Relaxed structures: InP/In0.75Ga0.25As0.4375P0.5625 on InP(001)

Each layer is strained to the substrate's lattice, and an alloy is one quasirandom cell.

A superlattice of the two layers (As11Ga6In42P37), relaxed in r2SCAN:
96
Lattice="8.3226 0 0 0 8.3226 0 0 0 35.1621" pbc="T T T"
In 0.007 4.167 0.737
In 4.158 4.194 0.726
In 4.167 8.286 0.714
In 8.319 8.313 0.725
P 2.086 4.176 2.206
P 6.239 4.175 2.198
P 2.085 8.306 2.187
P 6.239 8.307 2.196
In 2.088 2.076 3.654
In 6.236 2.08 3.654
In 2.081 6.246 3.682
In 6.243 6.242 3.681
P 0.001 2.078 5.123
P 4.162 2.078 5.136
P 0 6.243 5.148
P 4.162 6.244 5.149
In 0 0.005 6.608
In 4.162 0.003 6.613
In 0 4.156 6.605
In 4.162 4.159 6.609
P 2.08 0.001 8.08
P 6.244 0.001 8.081
P 2.08 4.161 8.078
P 6.243 4.161 8.079
In 2.08 2.082 9.546
In 6.243 2.081 9.548
In 2.08 6.241 9.55
In 6.243 6.242 9.552
P 0.001 2.082 11.015
P 4.16 2.081 11.013
P 0.002 6.242 11.025
P 4.16 6.243 11.025
In 0.004 0.006 12.488
In 4.157 0.008 12.489
In 0 4.156 12.489
In 4.161 4.155 12.488
P 2.08 0.016 13.968
P 6.242 0.015 13.951
P 2.082 4.149 13.958
P 6.241 4.149 13.958
In 6.25 2.078 15.447
In 2.08 6.239 15.406
In 6.241 6.247 15.397
In 2.072 2.088 15.46
P 4.167 2.08 16.927
P 8.316 2.088 16.943
P 4.164 6.247 16.869
P 8.318 6.24 16.857
In 4.194 4.188 18.361
In 8.286 4.205 18.379
In 0 8.286 18.363
In 4.162 8.301 18.375
As 2.085 4.235 19.905
P 6.234 4.256 19.876
As 6.254 8.24 19.944
As 2.068 8.246 19.957
In 6.263 2.158 21.333
Ga 2.11 6.216 21.334
Ga 6.211 6.169 21.282
In 2.048 2.103 21.428
P 4.178 6.215 22.577
As 8.304 6.133 22.677
P 4.194 2.092 22.781
P 8.276 2.2 22.892
In 4.233 8.26 24.112
In 4.179 4.211 24.164
Ga 8.294 4.18 24.221
In 8.251 8.307 24.178
P 1.993 4.171 25.514
As 2.103 0.003 25.607
P 6.317 4.264 25.605
P 6.219 8.216 25.698
In 6.222 2.102 27.031
Ga 6.219 6.217 27.001
In 2.105 2.159 27.077
In 2.106 6.176 27.059
P 4.284 6.199 28.403
As 8.207 6.221 28.447
P 4.181 2.116 28.549
As 8.308 2.101 28.61
In 4.194 8.273 29.913
In 4.239 4.208 30.004
In 8.251 4.227 30.12
In 8.305 8.258 30.059
As 2.131 8.212 31.537
As 2.118 4.266 31.55
P 6.206 4.256 31.622
As 6.201 8.23 31.59
In 2.095 2.076 33.005
In 6.226 2.116 33.018
Ga 2.157 6.239 32.995
Ga 6.169 6.202 32.984
As -0.001 6.238 34.281
P 4.166 6.233 34.329
P 0.003 2.081 34.451
P 4.157 2.084 34.482
